Relaxed surfaces of TlFeO3 (Pnma)

Miller indices refer to the conventional cell with roughly a = 5.5 Å, b = 7.8 Å, c = 5.3 Å. A slab's termination, or an adsorbate's site, needn't be the most stable one. Unless it was free, the lattice is the bulk crystal's, which may come from another functional.

A (121) slab (16 Fe, 48 O and 16 Tl atoms), relaxed in r2SCAN+U with the first 32 atoms held:
80
Lattice="7.6501 0 0 -0.199 10.9414 0 0 0 25.0149" pbc="T T F"
O 5.839 2.867 10.518
Tl 1.803 0.278 11.048
Tl 5.752 0.367 10.957
Fe 0.1 2.923 11.14
Fe 3.925 2.923 11.14
O 5.736 7.771 11.098
Fe 0 8.394 11.14
Fe 3.825 8.394 11.14
Tl 6.047 5.569 11.232
O 1.914 9.017 11.183
Tl 2.097 5.48 11.323
O 2.011 2.98 11.762
O 4.134 4.766 12.054
O 7.394 1.239 12.184
O 0.455 6.726 12.167
O 4.453 9.951 12.346
O 7.121 4.164 12.669
O 4.379 1.935 12.831
O 3.47 7.389 12.848
O 7.44 9.35 12.961
O 2.113 0.194 13.253
Tl 1.827 8.636 13.692
O 2.011 5.098 13.832
Tl 5.528 8.547 13.783
Fe 0.199 0.251 13.875
Fe 4.024 0.251 13.875
Fe 0.1 5.721 13.875
Fe 3.925 5.721 13.875
O 5.839 6.345 13.917
Tl 2.321 2.896 13.967
Tl 6.022 2.807 14.058
O 5.935 0.307 14.497
O 7.15 9.33 7.413
O 3.638 1.931 7.491
O 3.72 7.402 7.452
O 7.341 3.759 7.596
O 1.871 5.296 7.848
Tl 1.871 3.045 8.169
Tl 5.518 2.902 8.254
Tl 5.664 8.165 8.324
O 1.85 10.542 8.253
Tl 1.993 8.366 8.366
Fe 3.88 0.257 8.522
O 5.86 0.656 8.459
Fe 0.057 5.493 8.499
Fe 3.663 5.761 8.543
Fe -0.164 10.853 8.456
O 5.703 5.842 8.714
O 0.31 7.348 9.264
O 3.599 3.971 9.421
O 4.162 9.467 9.426
O 0.751 1.682 9.542
O 3.204 6.835 10.054
O 0.348 4.64 10.195
O 7.26 10.072 10.202
O 3.693 1.118 10.267
O 0.431 2.056 14.748
O 4.315 4.044 14.813
O 3.577 9.476 14.82
O 0.72 7.28 14.961
O 3.372 1.492 15.473
O 7.413 4.648 15.589
O 0.326 10.145 15.593
O 3.614 6.767 15.751
O 5.872 8.273 16.301
Fe 0.243 2.917 16.493
Fe 0.262 8.355 16.472
Fe 3.868 8.622 16.516
O 5.914 2.518 16.556
Fe 4.088 3.263 16.559
Tl 1.931 5.75 16.649
Tl 5.91 5.951 16.691
Tl 2.253 0.129 16.846
Tl 6.255 0.272 16.761
O 2.075 3.574 16.762
O 2.054 8.819 17.167
O 4.234 10.357 17.419
O 0.485 1.243 17.524
O 4.425 4.786 17.602
O 0.204 6.714 17.563

A (100) slab (8 Fe, 24 O and 8 Tl atoms), relaxed in r2SCAN+U:
40
Lattice="5.3386 0 0 0 7.8249 0 0 0 24.7952" pbc="T T F"
O 1.025 4.016 7.31
O 1.023 7.721 7.313
Tl 0.051 5.867 7.783
O 3.239 5.87 7.904
Tl 0.167 1.956 8.255
Fe 2.603 4.067 8.462
Fe 2.603 7.67 8.464
O 2.316 1.956 8.578
O 4.316 0.372 9.244
O 4.317 3.542 9.241
O 1.659 4.4 10.049
O 1.66 7.339 10.052
Tl 2.7 1.956 10.821
Fe 5.282 4.03 10.932
O 4.653 5.868 10.863
Fe 5.281 7.706 10.933
O 0.522 1.957 11.102
Tl 2.547 5.868 11.498
O 3.714 0.471 12.1
O 3.713 3.442 12.098
O 1.045 4.384 12.695
O 1.044 7.354 12.697
Tl 5.216 1.955 13.298
O 3.191 5.869 13.694
Fe 2.613 0.118 13.863
O 1.984 1.956 13.933
Fe 2.612 3.794 13.862
Tl 0.031 5.868 13.974
O 4.328 0.487 14.747
O 4.329 3.427 14.743
O 1.647 4.284 15.551
O 1.648 7.455 15.554
O 4.985 5.869 16.217
Fe 5.272 0.155 16.333
Fe 5.272 3.757 16.331
Tl 2.837 5.868 16.54
O 0.569 1.957 16.891
Tl 2.72 1.955 17.012
O 3.694 0.104 17.485
O 3.692 3.809 17.482

A (120) slab (16 Fe, 48 O and 16 Tl atoms), relaxed in r2SCAN+U:
80
Lattice="5.3386 0 0 0 13.4657 0 0 0 26.6902" pbc="T T F"
O 2.962 11.988 6.85
O 1.735 5.271 7.137
Tl 2.701 10.082 7.644
O 4.761 3.307 7.791
Tl 2.66 3.439 7.824
O 3.716 8.191 7.813
Fe 2.602 6.718 8.036
Fe 2.733 13.389 7.983
O 1.702 1.507 8.089
O 0.556 10.204 8.058
O 4.421 0.435 8.695
Tl 0.12 5.305 8.812
O 1.065 7.39 8.845
Fe 0.07 2.062 9.183
O 3.397 5.519 9.292
Fe 5.177 8.821 9.332
Tl 5.302 11.938 9.254
O 2.084 12.539 9.609
O 3.758 10.209 9.663
O 1.26 3.711 9.779
O 3.842 2.762 10.386
O 1.156 9.807 10.727
O 4.592 7.695 10.839
Tl 2.802 0.881 10.925
Fe 2.71 4.464 10.925
O 0.661 1.249 11.045
Fe 2.715 11.14 11.063
O 4.305 12.371 11.225
Tl 2.524 8.039 11.289
O 1.628 6.039 11.48
O 4.27 5.014 11.983
Tl 5.281 3.059 12.31
O 1.619 12.167 12.339
Fe 5.309 6.624 12.364
O 3.292 9.878 12.514
O 2.081 3.48 12.649
Fe 0.052 13.345 12.556
Tl 0.099 10.18 12.746
O 3.835 1.109 12.854
O 1.057 8.227 13.155
O 3.726 7.292 13.541
O 1.166 0.945 13.842
Tl 2.768 5.339 13.952
O 4.75 12.038 14.048
Fe 2.721 2.173 14.141
O 0.623 5.64 14.182
Fe 2.64 8.895 14.332
O 4.288 3.352 14.358
Tl 2.612 12.46 14.388
O 1.601 10.505 14.713
O 4.298 9.48 15.216
Tl 5.193 7.48 15.407
O 1.636 3.149 15.471
Fe 0.046 4.379 15.633
O 3.331 0.804 15.651
Tl 0.133 1.172 15.772
Fe 0.041 11.055 15.772
O 1.923 7.824 15.857
O 3.826 5.712 15.97
O 1.172 12.757 16.311
O 3.929 11.808 16.918
O 1.089 5.31 17.033
O 4.754 2.98 17.087
Tl 2.633 3.581 17.443
Fe 2.508 6.698 17.365
O 0.728 9.999 17.404
Fe 2.74 13.458 17.514
O 3.734 8.129 17.85
Tl 2.789 10.215 17.886
O 1.752 1.619 18.001
O 4.372 0.547 18.607
O 3.225 5.316 18.638
Fe 0.064 2.13 18.714
Fe 5.271 8.801 18.66
O 1.047 7.328 18.883
Tl 5.33 12.081 18.874
O 2.092 12.213 18.905
Tl 0.032 5.438 19.053
O 4.404 10.248 19.56
O 0.292 3.531 19.846

A (140) slab (24 Fe, 72 O and 24 Tl atoms), relaxed in r2SCAN+U:
120
Lattice="5.3386 0 0 0 23.2725 0 0 0 24.7483" pbc="T T F"
O 1.788 11.531 7.091
O 3.278 6.977 7.162
O 3.312 22.917 7.182
O 1.369 2.625 7.323
O 4.449 13.828 7.287
O 2.017 19.059 7.345
Fe 2.561 1.296 7.599
Tl 5.236 7.283 7.625
Fe 2.802 13.08 7.632
Tl 0.125 18.325 7.575
O 4.05 16.814 7.909
O 4.735 9.65 8.1
Tl 2.624 21.132 8.111
O 4.169 2.152 8.242
O 1.018 5.44 8.223
Fe 0.178 3.661 8.281
Tl 2.636 9.814 8.279
Tl 0.104 11.951 8.435
O 1.564 14.233 8.361
Fe 5.228 15.243 8.366
O 0.512 21.607 8.475
Fe 2.661 6.254 8.867
O 1.484 8.092 8.95
O 4.107 19.447 8.943
Tl 5.116 0.288 8.986
O 3.852 4.694 9.056
O 1.179 16.763 9.094
Fe 2.729 18.041 9.091
O 3.423 12.104 9.177
O 1.96 0.862 9.417
O 4.24 7.356 9.848
O 1.15 10.714 9.976
Tl 2.84 2.959 10.068
Fe 5.305 9.081 10.066
O 4.654 14.674 10.068
O 1.434 19.319 10.091
Fe 5.251 20.682 10.134
O 3.62 21.829 10.081
O 0.687 3.387 10.182
Tl 2.517 15.112 10.273
Tl 5.248 5.536 10.783
O 3.683 9.892 10.809
O 3.327 17.214 10.814
O 4.29 1.124 10.957
O 2.053 6.016 10.969
Fe 2.662 11.614 10.969
Tl 0.12 17.636 11.127
Fe 2.646 23.227 11.083
O 1.674 13.306 11.213
O 1.066 21.945 11.223
Tl 2.762 8.054 11.714
Fe 5.333 14.073 11.816
O 3.806 3.745 11.864
O 0.624 8.618 11.884
O 4.259 12.434 11.911
O 4.654 19.75 11.851
Tl 2.527 20.247 11.914
Fe 0.028 2.498 11.952
O 1.117 15.859 11.982
O 1.603 1.29 12.135
O 4.273 6.348 12.615
Fe 2.697 5.14 12.798
Tl 5.197 10.665 12.837
O 3.785 15.052 12.768
O 1.59 18.478 12.84
O 1.137 3.893 12.886
O 1.985 11.162 12.899
Fe 2.664 16.839 12.936
O 3.293 22.293 12.866
Tl 0.092 22.856 13.037
O 3.736 8.966 13.527
O 4.344 17.605 13.538
Tl 2.79 13.276 13.625
Fe 5.316 7.684 13.667
O 4.722 1.623 13.78
O 1.622 6.515 13.792
Fe 5.331 19.298 13.783
O 0.658 13.698 13.937
O 1.014 21.02 13.941
Tl 2.578 2.103 13.967
Tl 5.186 15.799 14.48
O 3.356 4.251 14.568
Fe 2.582 10.229 14.617
Tl 0.17 4.679 14.682
O 0.951 9.083 14.668
O 4.105 11.591 14.66
O 1.985 16.237 14.683
Fe 2.636 21.831 14.685
O 3.819 20.197 14.776
O 1.57 0.284 14.902
O 4.63 6.776 15.332
O 0.752 18.809 15.575
O 1.181 2.945 15.694
Fe 0.06 12.87 15.66
O 3.848 14.147 15.655
Tl 2.447 7.35 15.763
O 1.438 11.465 15.808
O 4.152 22.819 15.8
Fe 5.33 1.384 15.884
O 3.182 9.303 16.275
Tl 2.772 18.963 16.319
Fe 2.559 15.669 16.385
O 4.236 16.675 16.391
O 3.686 2.199 16.527
Fe 2.847 3.978 16.469
O 1.501 5.487 16.507
Tl 5.305 21.099 16.474
Tl 5.294 9.78 16.64
O 2.065 21.262 16.651
O 1.381 14.098 16.842
Tl 2.566 0.357 17.127
Fe 0.131 17.832 17.12
Fe 5.232 6.343 17.151
Tl 2.794 12.587 17.178
O 4.039 5.014 17.426
O 4.687 11.852 17.405
O 1.781 17.086 17.463
O 0.606 0.659 17.588
O 0.642 7.995 17.568
O 4.457 19.381 17.661
